Relaxed structures from a DFT study of N on C's site at the Si core of the basal 30° Shockley partial in SiC (P63mc)

They can include metastable forms and reference structures, such as a clean host or a free molecule. Learned potentials proposed many of the starting structures, and made any amorphous part.

The defect in the dipole's cell (C447NSi448, net moment 1 μB), relaxed in r2SCAN:
896
Lattice="19.1785 -20.1684 -0.681 18.2296 20.1684 0.7312 0 0 12.3107" pbc="T T T"
Si 11.869 0.265 0.047
Si 20.82 -2.2 0.131
C 15.397 -0.329 0.087
C 17.268 -17.954 0.196
Si 20.834 -17.332 0.197
C 20.896 -5.353 0.24
Si 19.105 -4.728 0.228
C 19.053 -2.833 0.158
C 24.431 -2.803 0.181
Si 15.492 -2.218 0.193
Si 26.206 -2.143 0.189
C 15.553 -15.429 0.293
C 20.887 -15.442 0.251
Si 19.113 -14.808 0.264
C 19.141 -12.912 0.294
C 24.501 -12.928 0.314
Si 15.586 -12.284 0.33
Si 20.925 -12.29 0.293
C 15.593 -10.401 0.329
C 20.932 -10.398 0.303
Si 17.369 -9.77 0.304
Si 22.713 -9.764 0.322
C 17.362 -7.878 0.285
C 22.705 -7.862 0.315
Si 15.582 -7.259 0.3
Si 20.918 -7.244 0.282
C 15.562 -5.374 0.272
Si 13.782 -4.755 0.312
Si 24.471 -4.699 0.274
C 13.742 -2.862 0.276
Si 10.249 -2.318 0.337
C 13.807 -12.897 0.371
C 10.257 -10.389 0.43
C 26.287 -10.405 0.382
Si 12.037 -9.772 0.38
Si 28.07 -9.769 0.447
C 12.033 -7.891 0.359
Si 10.252 -7.285 0.419
Si 26.281 -7.216 0.389
C 10.248 -5.413 0.422
C 26.275 -5.307 0.355
C 28.065 -7.856 0.471
Si 8.478 -4.785 0.496
Si 29.88 -4.677 0.523
C 8.485 -2.906 0.536
C 31.659 -5.336 0.589
C 29.902 -2.748 0.553
Si 8.666 0.248 0.592
C 3.217 -2.845 0.665
Si 4.995 -2.222 0.65
Si 31.725 -2.167 0.674
C 5.071 -0.328 0.748
C 31.848 -0.272 0.839
Si 3.322 0.312 0.777
Si 35.413 0.325 0.838
C 3.424 2.202 0.874
Si 7.05 2.787 0.938
C 8.848 2.114 0.989
Si 33.74 2.852 0.971
C 7.09 4.684 0.996
Si 5.303 5.337 0.965
Si 7.112 7.859 1.039
Si 30.172 0.492 1.093
C 30.239 2.342 1.084
Si 28.492 2.984 1.148
Si 10.699 5.296 1.121
Si 32.019 5.383 1.081
C 10.69 7.211 1.122
C 28.491 4.836 1.17
Si 26.712 5.421 1.244
C 26.708 7.298 1.234
Si 12.473 7.853 1.204
Si 28.488 7.906 1.176
C 12.464 9.754 1.213
Si 24.927 10.398 1.229
C 24.928 12.28 1.224
Si 12.465 12.93 1.243
C 25.008 2.245 1.314
C 12.499 4.684 1.258
C 23.188 4.749 1.323
Si 16.08 5.35 1.327
Si 21.409 5.37 1.342
C 16.054 7.246 1.282
C 21.386 7.263 1.309
Si 17.829 7.876 1.303
Si 23.157 7.893 1.285
C 17.818 9.766 1.291
C 23.15 9.774 1.266
Si 14.246 10.393 1.259
Si 19.596 10.399 1.292
C 14.247 12.296 1.279
C 19.601 12.293 1.299
Si 17.825 12.916 1.307
Si 23.157 12.908 1.27
C 17.848 14.806 1.337
C 23.172 14.791 1.301
Si 16.076 15.441 1.335
Si 21.407 15.431 1.336
Si 25.097 0.346 1.428
C 14.342 2.19 1.422
C 19.71 2.215 1.427
Si 12.525 2.786 1.354
Si 17.922 2.836 1.426
Si 23.232 2.86 1.37
C 17.868 4.726 1.358
C 16.125 17.337 1.396
Si 17.916 17.965 1.415
C 23.358 -0.299 1.521
Si 19.812 0.32 1.533
C 17.995 19.861 1.495
C 18.063 -0.321 1.574
Si 14.454 0.299 1.6
C 19.93 -17.958 1.722
Si 18.166 -17.327 1.743
C 16.395 -2.845 1.732
C 21.731 -2.823 1.693
Si 18.152 -2.21 1.685
Si 23.503 -2.183 1.685
C 12.664 -0.351 1.694
C 18.215 -15.437 1.798
Si 16.447 -14.801 1.832
Si 21.792 -14.815 1.8
C 21.818 -12.917 1.83
Si 18.252 -12.288 1.838
C 18.26 -10.4 1.842
Si 20.039 -9.767 1.839
C 14.694 -7.878 1.849
C 20.03 -7.872 1.823
Si 18.248 -7.251 1.816
C 18.225 -5.364 1.78
C 23.58 -5.337 1.816
Si 16.442 -4.738 1.793
Si 21.781 -4.718 1.773
C 27.204 -2.72 1.81
Si 12.829 -2.234 1.808
C 16.471 -12.909 1.861
Si 12.926 -12.27 1.922
Si 23.606 -12.295 1.851
C 12.928 -10.394 1.911
C 23.609 -10.398 1.868
Si 14.703 -9.768 1.87
Si 25.393 -9.762 1.911
C 25.386 -7.852 1.917
Si 12.913 -7.265 1.885
Si 23.596 -7.232 1.858
C 12.894 -5.378 1.868
Si 11.113 -4.758 1.944
Si 27.187 -4.653 1.897
Si 9.364 -9.774 1.978
C 9.361 -7.898 1.964
Si 7.588 -7.276 2.023
Si 28.965 -7.219 2.025
C 7.596 -5.401 2.046
C 28.974 -5.307 2.037
C 11.067 -2.831 1.951
Si 5.836 -4.75 2.105
Si 7.663 -2.259 2.117
Si 29.045 -2.145 2.13
Si 32.573 -4.713 2.151
C 5.874 -2.856 2.163
C 32.616 -2.812 2.212
Si 2.344 -2.208 2.215
C 7.825 -0.367 2.195
Si 34.421 -2.195 2.26
C 2.416 -0.313 2.293
Si 0.663 0.32 2.316
Si 6.023 0.287 2.277
C 34.513 -0.3 2.365
Si 32.754 0.345 2.412
Si 27.645 0.533 2.352
C 6.124 2.174 2.445
Si 4.343 2.819 2.431
C 29.278 -0.29 2.522
C 32.854 2.232 2.513
C 4.394 4.712 2.488
Si 9.781 2.727 2.619
Si 31.118 2.907 2.609
C 9.792 4.645 2.625
C 31.138 4.785 2.642
Si 8.001 5.309 2.559
C 8.008 7.221 2.583
C 27.628 2.359 2.7
Si 29.374 5.427 2.704
C 29.377 7.302 2.709
Si 9.793 7.849 2.651
C 9.787 9.755 2.676
Si 11.568 10.394 2.742
Si 25.858 2.912 2.824
C 25.831 4.787 2.801
Si 13.397 5.329 2.798
Si 24.058 5.394 2.846
C 13.376 7.231 2.758
C 18.723 7.255 2.849
C 24.045 7.28 2.822
Si 15.155 7.867 2.809
Si 20.495 7.883 2.846
Si 25.818 7.903 2.779
C 15.143 9.761 2.804
C 20.486 9.77 2.829
C 25.815 9.777 2.761
Si 16.924 10.395 2.827
Si 22.262 10.401 2.81
C 11.567 12.303 2.767
C 16.928 12.293 2.84
C 22.266 12.29 2.811
Si 15.148 12.919 2.827
Si 20.494 12.914 2.838
C 11.608 2.136 2.896
C 22.362 2.228 2.929
Si 15.242 2.824 2.949
C 15.193 4.714 2.867
C 20.531 4.735 2.893
Si 18.749 5.36 2.889
C 15.171 14.813 2.857
C 20.513 14.802 2.869
Si 18.746 15.437 2.886
C 18.79 17.331 2.943
C 26.059 -0.25 2.995
Si 22.455 0.333 3.042
C 17.041 2.206 2.975
Si 20.582 2.846 2.951
C 15.406 -0.334 3.131
C 20.705 -0.312 3.09
Si 17.153 0.311 3.088
C 19.051 -2.833 3.238
Si 20.816 -2.199 3.211
C 17.273 -17.954 3.276
Si 20.835 -17.333 3.274
C 20.887 -15.443 3.329
Si 19.113 -14.809 3.342
C 15.563 -5.374 3.347
C 20.895 -5.354 3.319
Si 19.104 -4.728 3.307
C 13.743 -2.866 3.333
C 24.447 -2.79 3.257
Si 15.493 -2.222 3.258
Si 26.233 -2.119 3.276
Si 11.793 0.255 3.295
C 15.557 -15.427 3.374
C 19.141 -12.913 3.372
C 24.5 -12.925 3.391
Si 15.588 -12.281 3.409
Si 20.925 -12.29 3.371
C 15.594 -10.399 3.404
C 20.932 -10.399 3.38
Si 17.37 -9.769 3.381
Si 22.713 -9.765 3.4
C 12.033 -7.891 3.436
C 17.362 -7.877 3.361
C 22.704 -7.864 3.393
Si 15.583 -7.259 3.377
Si 20.917 -7.245 3.361
C 26.281 -5.301 3.428
Si 13.783 -4.757 3.385
Si 24.477 -4.691 3.351
C 13.811 -12.889 3.454
C 10.256 -10.387 3.509
C 26.288 -10.405 3.459
Si 12.037 -9.772 3.456
Si 28.07 -9.768 3.523
C 28.066 -7.854 3.546
Si 10.252 -7.286 3.488
Si 26.283 -7.213 3.463
C 10.247 -5.415 3.493
Si 8.475 -4.79 3.585
Si 29.891 -4.697 3.615
C 8.473 -2.917 3.646
Si 10.228 -2.316 3.598
C 31.67 -5.348 3.667
C 3.217 -2.844 3.737
C 29.934 -2.801 3.675
Si 4.997 -2.222 3.719
Si 31.745 -2.182 3.769
C 5.08 -0.327 3.792
Si 3.326 0.312 3.835
Si 8.593 0.262 3.841
C 31.867 -0.29 3.943
Si 35.421 0.324 3.917
C 3.426 2.201 3.949
Si 30.116 0.363 4.037
Si 7.036 2.802 4.023
Si 5.3 5.342 4.043
C 8.812 2.138 4.085
C 30.214 2.253 4.129
Si 33.747 2.853 4.052
C 7.082 4.694 4.075
Si 7.111 7.859 4.117
C 10.218 -0.506 4.159
Si 28.478 2.927 4.23
C 28.488 4.804 4.249
Si 10.701 5.296 4.195
Si 32.027 5.395 4.167
C 10.691 7.211 4.198
C 12.504 4.688 4.329
Si 26.714 5.414 4.321
C 26.71 7.295 4.312
Si 12.473 7.853 4.281
Si 28.487 7.909 4.255
C 12.464 9.754 4.29
C 23.15 9.776 4.344
Si 14.248 10.391 4.337
Si 24.927 10.4 4.306
C 24.928 12.282 4.301
Si 12.471 12.925 4.32
Si 23.157 12.908 4.346
C 25.002 2.259 4.39
Si 12.539 2.796 4.425
Si 23.228 2.864 4.446
C 17.867 4.725 4.436
C 23.185 4.752 4.4
Si 16.078 5.348 4.405
Si 21.407 5.372 4.42
C 16.053 7.245 4.36
C 21.385 7.264 4.387
Si 17.829 7.876 4.381
Si 23.155 7.895 4.362
C 17.817 9.765 4.368
Si 19.596 10.398 4.369
C 14.251 12.292 4.356
C 19.601 12.292 4.377
Si 17.825 12.916 4.384
C 17.849 14.806 4.415
C 23.172 14.792 4.373
Si 16.077 15.44 4.412
Si 21.407 15.431 4.411
Si 25.114 0.367 4.497
C 14.359 2.191 4.494
C 19.708 2.215 4.506
Si 17.919 2.835 4.505
C 16.126 17.336 4.471
Si 17.917 17.965 4.492
C 23.364 -0.29 4.585
Si 19.801 0.319 4.612
C 18 19.86 4.574
C 18.045 -0.32 4.654
Si 14.539 0.298 4.662
C 19.934 -17.96 4.801
Si 18.169 -17.329 4.823
Si 21.783 -4.717 4.849
C 16.384 -2.842 4.811
C 21.734 -2.821 4.767
Si 18.144 -2.209 4.763
Si 23.505 -2.175 4.757
C 12.848 -0.366 4.751
C 18.217 -15.439 4.878
Si 16.448 -14.803 4.912
Si 21.789 -14.812 4.878
C 16.472 -12.909 4.94
C 21.817 -12.914 4.908
Si 18.252 -12.288 4.917
Si 23.606 -12.295 4.929
C 18.259 -10.4 4.92
C 23.609 -10.398 4.946
Si 14.707 -9.775 4.948
Si 20.038 -9.768 4.917
C 14.705 -7.892 4.926
C 20.029 -7.872 4.901
Si 18.246 -7.252 4.894
Si 23.597 -7.232 4.933
C 12.927 -5.417 4.946
C 18.222 -5.363 4.858
C 23.581 -5.337 4.889
Si 16.436 -4.736 4.871
C 27.197 -2.733 4.889
Si 12.874 -2.26 4.881
Si 12.925 -12.27 5.001
C 12.928 -10.393 4.99
Si 25.393 -9.762 4.988
C 9.364 -7.89 5.043
C 25.387 -7.85 4.992
Si 12.93 -7.285 4.963
Si 11.153 -4.837 5.019
Si 27.187 -4.659 4.974
C 11.167 -3.008 5.021
Si 9.365 -9.77 5.056
Si 7.587 -7.278 5.103
Si 28.963 -7.227 5.104
C 7.588 -5.405 5.126
C 28.971 -5.324 5.118
Si 5.826 -4.756 5.184
Si 32.581 -4.724 5.23
C 5.841 -2.87 5.243
Si 7.6 -2.251 5.199
Si 29.021 -2.145 5.206
C 32.635 -2.829 5.296
Si 2.351 -2.209 5.293
Si 34.431 -2.2 5.34
C 7.613 -0.358 5.295
C 2.435 -0.314 5.37
C 34.531 -0.305 5.443
Si 0.672 0.318 5.395
Si 5.927 0.303 5.369
C 29.162 -0.261 5.522
Si 32.782 0.334 5.476
C 6.1 2.188 5.525
Si 4.332 2.831 5.511
C 32.853 2.224 5.584
C 4.388 4.72 5.566
Si 8.003 5.309 5.636
Si 9.8 2.74 5.687
Si 31.102 2.873 5.658
C 9.798 4.652 5.701
C 31.131 4.759 5.704
C 8.008 7.221 5.661
Si 9.793 7.848 5.728
C 27.593 2.374 5.779
Si 29.373 5.422 5.77
C 13.375 7.229 5.837
C 29.378 7.298 5.782
C 9.787 9.754 5.753
C 25.816 9.779 5.838
Si 11.569 10.392 5.819
C 11.568 12.3 5.844
C 10.244 -0.515 5.9
Si 25.84 2.927 5.9
C 15.192 4.713 5.947
C 25.824 4.797 5.88
Si 13.395 5.325 5.879
Si 24.053 5.399 5.924
C 18.723 7.255 5.927
C 24.043 7.283 5.9
Si 15.154 7.865 5.887
Si 20.495 7.884 5.924
Si 25.819 7.904 5.856
C 15.143 9.759 5.882
C 20.486 9.77 5.907
Si 16.925 10.394 5.905
Si 22.262 10.402 5.888
C 16.93 12.291 5.918
C 22.267 12.291 5.889
Si 15.151 12.915 5.905
Si 20.494 12.915 5.916
C 15.177 14.807 5.935
C 20.515 14.802 5.947
C 25.949 -0.288 6.043
C 11.639 2.154 5.955
C 22.364 2.228 6.007
Si 15.238 2.823 6.03
Si 20.583 2.846 6.029
C 20.531 4.735 5.971
Si 18.749 5.36 5.967
Si 18.747 15.437 5.964
C 18.793 17.332 6.021
Si 22.459 0.334 6.112
Si 27.589 0.555 6.139
C 17.038 2.206 6.057
C 15.398 -0.329 6.242
C 20.709 -0.312 6.164
Si 11.869 0.265 6.202
Si 17.149 0.311 6.186
C 19.052 -2.834 6.313
C 24.43 -2.803 6.335
Si 15.492 -2.218 6.349
Si 20.817 -2.2 6.286
Si 26.206 -2.14 6.344
C 17.269 -17.957 6.354
Si 20.834 -17.333 6.354
C 20.887 -15.442 6.407
Si 19.114 -14.808 6.42
Si 20.926 -12.29 6.449
C 17.361 -7.878 6.44
Si 20.918 -7.245 6.437
C 15.562 -5.374 6.428
C 20.896 -5.354 6.395
Si 19.105 -4.728 6.384
Si 24.471 -4.699 6.428
C 13.742 -2.862 6.431
C 15.553 -15.434 6.452
C 13.805 -12.904 6.53
C 19.142 -12.913 6.45
C 24.501 -12.928 6.469
Si 15.585 -12.287 6.487
C 15.592 -10.403 6.484
C 20.932 -10.399 6.458
C 26.287 -10.406 6.536
Si 12.036 -9.772 6.536
Si 17.369 -9.771 6.46
Si 22.713 -9.764 6.477
C 12.032 -7.891 6.514
C 22.705 -7.863 6.469
Si 15.582 -7.259 6.456
Si 26.283 -7.215 6.541
C 26.278 -5.304 6.505
Si 13.782 -4.755 6.468
Si 10.249 -2.318 6.493
C 10.257 -10.391 6.586
Si 28.07 -9.771 6.601
C 28.065 -7.859 6.624
Si 10.252 -7.284 6.575
C 10.248 -5.413 6.578
C 31.671 -5.353 6.745
Si 8.477 -4.785 6.652
Si 29.893 -4.704 6.685
C 8.485 -2.906 6.691
C 29.939 -2.808 6.736
Si 8.666 0.247 6.747
C 3.216 -2.845 6.821
Si 4.995 -2.222 6.806
Si 31.751 -2.193 6.836
C 5.071 -0.328 6.904
Si 3.322 0.312 6.933
C 31.883 -0.299 6.99
Si 35.417 0.321 6.998
C 3.424 2.202 7.03
Si 30.148 0.345 7.05
C 8.848 2.114 7.144
Si 7.05 2.787 7.093
Si 33.739 2.845 7.128
Si 5.303 5.337 7.12
C 30.206 2.242 7.191
C 7.09 4.684 7.151
Si 32.017 5.372 7.24
Si 7.112 7.858 7.194
Si 28.482 2.969 7.3
C 28.492 4.825 7.324
Si 10.699 5.296 7.276
C 10.69 7.211 7.277
Si 28.488 7.904 7.332
C 12.499 4.684 7.413
Si 26.712 5.418 7.399
C 16.054 7.246 7.438
C 26.71 7.296 7.39
Si 12.473 7.852 7.359
Si 23.155 7.895 7.441
C 12.464 9.753 7.368
C 17.818 9.765 7.447
C 23.15 9.775 7.422
Si 14.248 10.389 7.414
Si 19.597 10.398 7.447
Si 24.926 10.398 7.385
C 14.252 12.29 7.434
C 24.927 12.28 7.38
Si 12.471 12.921 7.398
Si 23.157 12.908 7.426
C 25.003 2.249 7.472
Si 12.526 2.786 7.509
Si 23.228 2.862 7.528
C 17.868 4.726 7.514
C 23.185 4.751 7.478
Si 16.08 5.349 7.482
Si 21.407 5.371 7.498
C 21.385 7.263 7.465
Si 17.829 7.875 7.459
C 19.602 12.292 7.454
Si 17.826 12.915 7.462
C 17.85 14.805 7.493
C 23.172 14.791 7.456
Si 16.078 15.438 7.491
Si 21.407 15.431 7.492
Si 25.076 0.348 7.59
C 14.343 2.19 7.577
C 19.711 2.215 7.584
Si 17.922 2.836 7.582
C 16.128 17.334 7.553
Si 17.918 17.964 7.572
C 18.062 -0.321 7.73
C 23.345 -0.3 7.679
Si 19.811 0.32 7.69
C 17.999 19.859 7.654
C 21.728 -2.824 7.847
Si 18.151 -2.21 7.841
Si 23.499 -2.184 7.839
C 12.664 -0.351 7.849
Si 14.454 0.299 7.755
C 19.93 -17.959 7.879
Si 18.166 -17.328 7.9
C 18.225 -5.364 7.935
Si 16.441 -4.738 7.948
Si 21.78 -4.719 7.927
C 16.395 -2.845 7.887
C 18.216 -15.439 7.954
Si 16.447 -14.804 7.987
Si 21.792 -14.816 7.955
C 16.472 -12.912 8.016
C 21.819 -12.917 7.985
Si 18.252 -12.289 7.994
Si 23.606 -12.295 8.006
C 18.26 -10.401 7.997
C 23.609 -10.399 8.023
Si 14.702 -9.77 8.026
Si 20.038 -9.768 7.994
C 14.694 -7.879 8.004
C 20.03 -7.872 7.979
Si 12.913 -7.265 8.041
Si 18.247 -7.252 7.972
Si 23.596 -7.233 8.012
C 12.894 -5.378 8.024
C 23.579 -5.338 7.969
Si 27.187 -4.662 8.049
C 27.202 -2.729 7.959
Si 12.829 -2.234 7.963
Si 12.924 -12.274 8.076
C 12.927 -10.396 8.066
Si 9.364 -9.775 8.133
Si 25.392 -9.764 8.065
C 9.361 -7.898 8.119
C 25.385 -7.853 8.069
Si 11.113 -4.757 8.1
C 11.067 -2.831 8.107
Si 7.588 -7.276 8.179
Si 28.963 -7.23 8.18
C 7.596 -5.401 8.201
C 28.971 -5.326 8.191
Si 5.836 -4.75 8.261
Si 32.578 -4.725 8.308
C 5.874 -2.856 8.319
Si 7.663 -2.259 8.273
Si 29.046 -2.166 8.265
C 32.626 -2.827 8.376
Si 2.344 -2.209 8.371
Si 34.426 -2.202 8.42
C 7.825 -0.367 8.351
C 2.416 -0.314 8.45
Si 6.024 0.287 8.433
C 34.51 -0.307 8.526
Si 0.663 0.319 8.474
Si 27.637 0.542 8.493
C 29.279 -0.302 8.562
Si 32.749 0.325 8.563
C 6.125 2.174 8.6
Si 4.343 2.819 8.586
C 4.394 4.712 8.644
C 32.842 2.214 8.663
Si 31.088 2.844 8.741
Si 8.001 5.308 8.714
C 8.008 7.22 8.739
Si 9.781 2.727 8.775
C 9.792 4.645 8.78
C 31.122 4.738 8.787
Si 9.793 7.848 8.806
C 9.786 9.754 8.831
C 27.626 2.361 8.864
Si 29.37 5.414 8.857
C 13.376 7.231 8.914
C 29.377 7.293 8.864
Si 25.819 7.901 8.935
C 25.816 9.776 8.916
Si 11.569 10.391 8.897
C 11.568 12.298 8.922
Si 25.858 2.912 8.981
C 15.193 4.713 9.022
C 20.531 4.734 9.05
C 25.832 4.787 8.956
Si 13.397 5.329 8.954
Si 18.749 5.36 9.045
Si 24.059 5.393 9.001
C 18.723 7.254 9.005
C 24.045 7.279 8.977
Si 15.155 7.865 8.965
Si 20.496 7.883 9.002
C 15.144 9.759 8.96
C 20.486 9.769 8.985
Si 16.925 10.394 8.983
Si 22.262 10.401 8.966
C 16.93 12.291 8.996
C 22.266 12.289 8.967
Si 15.151 12.915 8.983
Si 20.494 12.914 8.994
C 15.175 14.808 9.014
C 20.514 14.801 9.025
Si 18.746 15.436 9.042
C 26.059 -0.257 9.137
C 11.608 2.136 9.051
C 17.041 2.206 9.13
C 22.364 2.227 9.087
Si 15.242 2.824 9.105
Si 20.583 2.846 9.109
C 18.791 17.33 9.101
C 20.706 -0.312 9.248
Si 17.153 0.311 9.244
Si 22.455 0.333 9.203
C 15.406 -0.334 9.287
C 17.267 -17.956 9.43
Si 20.835 -17.333 9.429
C 19.051 -2.833 9.394
C 24.442 -2.793 9.408
Si 15.493 -2.222 9.414
Si 20.816 -2.2 9.367
Si 26.227 -2.128 9.423
C 15.553 -15.433 9.525
C 20.888 -15.442 9.484
Si 19.114 -14.808 9.497
C 19.141 -12.913 9.527
C 24.499 -12.925 9.547
Si 20.925 -12.29 9.526
C 20.932 -10.399 9.536
Si 17.369 -9.771 9.536
C 17.362 -7.878 9.516
C 22.705 -7.864 9.548
Si 15.583 -7.26 9.533
Si 20.918 -7.245 9.516
C 15.563 -5.375 9.502
C 20.895 -5.354 9.474
Si 13.783 -4.757 9.54
Si 19.104 -4.728 9.463
Si 24.474 -4.695 9.504
C 13.743 -2.866 9.488
Si 11.793 0.255 9.45
C 13.807 -12.902 9.603
Si 15.586 -12.286 9.562
C 15.592 -10.402 9.558
C 26.287 -10.406 9.614
Si 12.036 -9.773 9.611
Si 22.713 -9.765 9.555
C 12.032 -7.891 9.591
Si 10.252 -7.286 9.643
Si 26.281 -7.219 9.616
C 10.247 -5.415 9.648
C 26.276 -5.311 9.578
C 10.256 -10.39 9.664
Si 28.07 -9.771 9.68
C 28.065 -7.858 9.702
Si 8.475 -4.791 9.74
C 31.668 -5.352 9.823
Si 29.887 -4.712 9.761
C 8.473 -2.917 9.802
C 29.925 -2.82 9.812
Si 10.228 -2.316 9.753
C 3.217 -2.844 9.892
Si 4.997 -2.222 9.875
Si 31.737 -2.196 9.921
C 5.08 -0.327 9.948
Si 3.326 0.312 9.99
Si 8.593 0.262 9.996
C 31.828 -0.304 10.098
Si 30.063 0.312 10.125
Si 35.414 0.322 10.075
C 3.427 2.201 10.105
C 8.812 2.138 10.241
Si 7.036 2.802 10.178
Si 33.739 2.848 10.202
C 7.082 4.694 10.23
Si 5.3 5.342 10.199
C 10.218 -0.506 10.315
C 30.192 2.199 10.298
Si 32.019 5.377 10.312
Si 7.111 7.859 10.272
Si 28.478 2.919 10.392
C 28.489 4.795 10.407
Si 10.701 5.296 10.351
C 10.691 7.211 10.354
Si 12.473 7.852 10.437
Si 28.488 7.906 10.41
C 12.464 9.753 10.446
C 25.013 2.253 10.547
C 12.504 4.688 10.484
Si 26.716 5.409 10.478
C 16.053 7.245 10.516
C 21.387 7.263 10.543
C 26.711 7.29 10.468
Si 17.829 7.875 10.537
Si 23.157 7.893 10.518
C 17.817 9.765 10.525
C 23.15 9.774 10.5
Si 14.248 10.389 10.492
Si 19.596 10.398 10.525
Si 24.927 10.399 10.462
C 14.251 12.291 10.512
C 19.601 12.292 10.533
C 24.928 12.281 10.456
Si 12.47 12.921 10.476
Si 17.825 12.915 10.54
Si 23.157 12.908 10.501
C 23.172 14.792 10.529
C 14.359 2.191 10.649
Si 12.539 2.796 10.58
Si 23.236 2.86 10.604
C 17.867 4.724 10.592
C 23.189 4.749 10.556
Si 16.078 5.348 10.561
Si 21.41 5.37 10.576
C 17.849 14.805 10.571
Si 16.077 15.439 10.569
Si 21.408 15.431 10.567
C 16.126 17.334 10.632
Si 17.917 17.964 10.65
C 23.378 -0.291 10.743
Si 25.138 0.36 10.656
C 19.708 2.214 10.662
Si 17.919 2.835 10.66
C 17.996 19.859 10.732
C 18.045 -0.32 10.81
Si 14.538 0.297 10.818
Si 19.802 0.319 10.769
C 21.735 -2.82 10.923
Si 18.145 -2.209 10.919
Si 23.508 -2.176 10.913
C 12.848 -0.366 10.906
C 19.932 -17.96 10.955
Si 18.166 -17.328 10.976
C 18.215 -15.438 11.031
Si 21.789 -14.812 11.033
Si 18.246 -7.252 11.05
C 18.222 -5.363 11.013
C 23.581 -5.337 11.045
Si 16.437 -4.737 11.026
Si 21.784 -4.717 11.005
C 16.384 -2.842 10.966
C 27.166 -2.767 11.036
Si 12.874 -2.26 11.037
Si 16.446 -14.803 11.064
C 16.471 -12.91 11.093
C 21.817 -12.914 11.063
Si 18.252 -12.289 11.071
Si 23.606 -12.295 11.084
C 12.928 -10.394 11.143
C 18.259 -10.4 11.075
C 23.609 -10.398 11.101
Si 14.707 -9.775 11.103
Si 20.038 -9.768 11.072
Si 25.393 -9.762 11.144
C 14.705 -7.892 11.081
C 20.029 -7.872 11.057
C 25.387 -7.851 11.148
Si 12.93 -7.285 11.118
Si 23.597 -7.233 11.089
C 12.927 -5.417 11.101
Si 27.171 -4.678 11.127
Si 12.925 -12.272 11.152
Si 9.365 -9.771 11.211
C 9.364 -7.89 11.197
Si 11.153 -4.837 11.174
C 11.167 -3.008 11.176
Si 7.587 -7.278 11.258
Si 28.962 -7.227 11.26
C 7.588 -5.405 11.281
C 28.965 -5.322 11.271
Si 5.827 -4.756 11.339
Si 28.96 -2.181 11.286
N 28.938 -0.401 11.324
Si 32.576 -4.719 11.387
C 5.841 -2.87 11.398
Si 7.6 -2.251 11.354
Si 2.351 -2.209 11.448
C 32.624 -2.822 11.454
Si 34.423 -2.198 11.496
C 7.614 -0.358 11.451
C 2.434 -0.313 11.525
Si 0.67 0.318 11.55
Si 5.927 0.303 11.524
C 34.509 -0.302 11.598
Si 32.752 0.34 11.629
C 6.1 2.188 11.681
C 32.845 2.226 11.736
Si 4.333 2.831 11.666
C 4.388 4.72 11.722
Si 9.8 2.74 11.842
Si 31.098 2.873 11.814
Si 8.003 5.309 11.791
C 8.008 7.221 11.817
C 27.627 2.332 11.94
C 9.797 4.652 11.857
C 31.128 4.759 11.854
Si 29.373 5.422 11.925
C 29.378 7.298 11.937
Si 9.793 7.848 11.884
C 9.787 9.754 11.909
C 25.835 4.781 12.037
Si 13.395 5.326 12.035
C 13.375 7.229 11.993
Si 15.154 7.865 12.043
Si 25.82 7.903 12.011
C 15.142 9.76 12.038
C 25.817 9.778 11.993
Si 11.568 10.392 11.975
Si 22.263 10.401 12.043
C 11.567 12.301 12
C 22.267 12.291 12.044
C 10.244 -0.515 12.055
C 11.639 2.154 12.111
Si 25.862 2.903 12.058
C 15.191 4.713 12.103
C 20.533 4.734 12.126
Si 18.75 5.36 12.122
Si 24.061 5.391 12.079
C 18.723 7.254 12.082
C 24.047 7.278 12.055
Si 20.496 7.883 12.079
C 20.486 9.77 12.062
Si 16.924 10.394 12.061
C 16.929 12.292 12.074
Si 15.149 12.917 12.06
Si 20.494 12.915 12.072
C 15.173 14.81 12.091
C 20.515 14.802 12.102
Si 18.747 15.437 12.119
C 26.001 -0.287 12.196
C 17.038 2.206 12.212
C 22.367 2.227 12.162
Si 15.238 2.823 12.186
Si 20.585 2.845 12.184
C 18.794 17.332 12.178
C 20.714 -0.312 12.32
Si 17.148 0.311 12.341
Si 22.467 0.333 12.267
Si 27.698 0.502 12.295
